Relaxed structures: BaSrZnBi2

In BaSrZnBi2, a fraction x of the Ba atoms was replaced by Ca. Every composition used one cell of 10 atoms with 2 of these sites, and the atoms and the lattice relaxed.

BaSrZnBi2 (Cmc21), relaxed in HSE06 (VASP):
{"group": "Cmc2_1", "cell": {"a": 4.857, "b": 18.543, "c": 7.97}, "sites": [["Ba", "4a", 0, 0.2057, 0.0048], ["Bi", "4a", 0, 0.1603, 0.4394], ["Bi", "4a", 0, 0.4363, 0.4829], ["Sr", "4a", 0, 0.0206, 0.6993], ["Zn", "4a", 0, 0.4127, 0.8519]]}

BaCaSr2Zn2Bi4 (Cm), relaxed in PBEsol (GPAW):
{"group": "Cm", "cell": {"a": 17.459, "b": 4.755, "c": 7.899, "beta": 94.39}, "sites": [["Ba", "2a", 0.215, 0, 0.0348], ["Bi", "2a", 0.0672, 0.5, 0.9901], ["Bi", "2a", 0.1674, 0, 0.4668], ["Bi", "2a", 0.3354, 0.5, 0.9], ["Bi", "2a", 0.4242, 0, 0.4667], ["Ca", "2a", 0.2942, 0.5, 0.5084], ["Sr", "2a", 0.0197, 0, 0.6985], ["Sr", "2a", 0.476, 0.5, 0.1953], ["Zn", "2a", 0.0887, 0.5, 0.3591], ["Zn", "2a", 0.4123, 0, 0.8371]]}

CaSrZnBi2 (Cmc21), relaxed in HSE06 (VASP):
{"group": "Cmc2_1", "cell": {"a": 4.703, "b": 17.103, "c": 8.108}, "sites": [["Bi", "4a", 0, 0.1726, 0.4203], ["Bi", "4a", 0, 0.4277, 0.483], ["Ca", "4a", 0, 0.2074, 0.0321], ["Sr", "4a", 0, 0.0287, 0.6936], ["Zn", "4a", 0, 0.4118, 0.8495]]}

CaSrZnBi2 (Cmc21), relaxed in PBEsol (GPAW):
{"group": "Cmc2_1", "cell": {"a": 4.68, "b": 16.799, "c": 7.954}, "sites": [["Bi", "4a", 0, 0.1722, 0.4203], ["Bi", "4a", 0, 0.4252, 0.4831], ["Ca", "4a", 0, 0.2096, 0.0287], ["Sr", "4a", 0, 0.027, 0.695], ["Zn", "4a", 0, 0.4133, 0.8513]]}

CaSrZnBi2 (Cmc21), relaxed in r2SCAN (VASP):
{"group": "Cmc2_1", "cell": {"a": 4.69, "b": 17.072, "c": 8.1}, "sites": [["Bi", "4a", 0, 0.1724, 0.4202], ["Bi", "4a", 0, 0.4272, 0.4831], ["Ca", "4a", 0, 0.2081, 0.0323], ["Sr", "4a", 0, 0.0285, 0.694], ["Zn", "4a", 0, 0.4124, 0.8487]]}
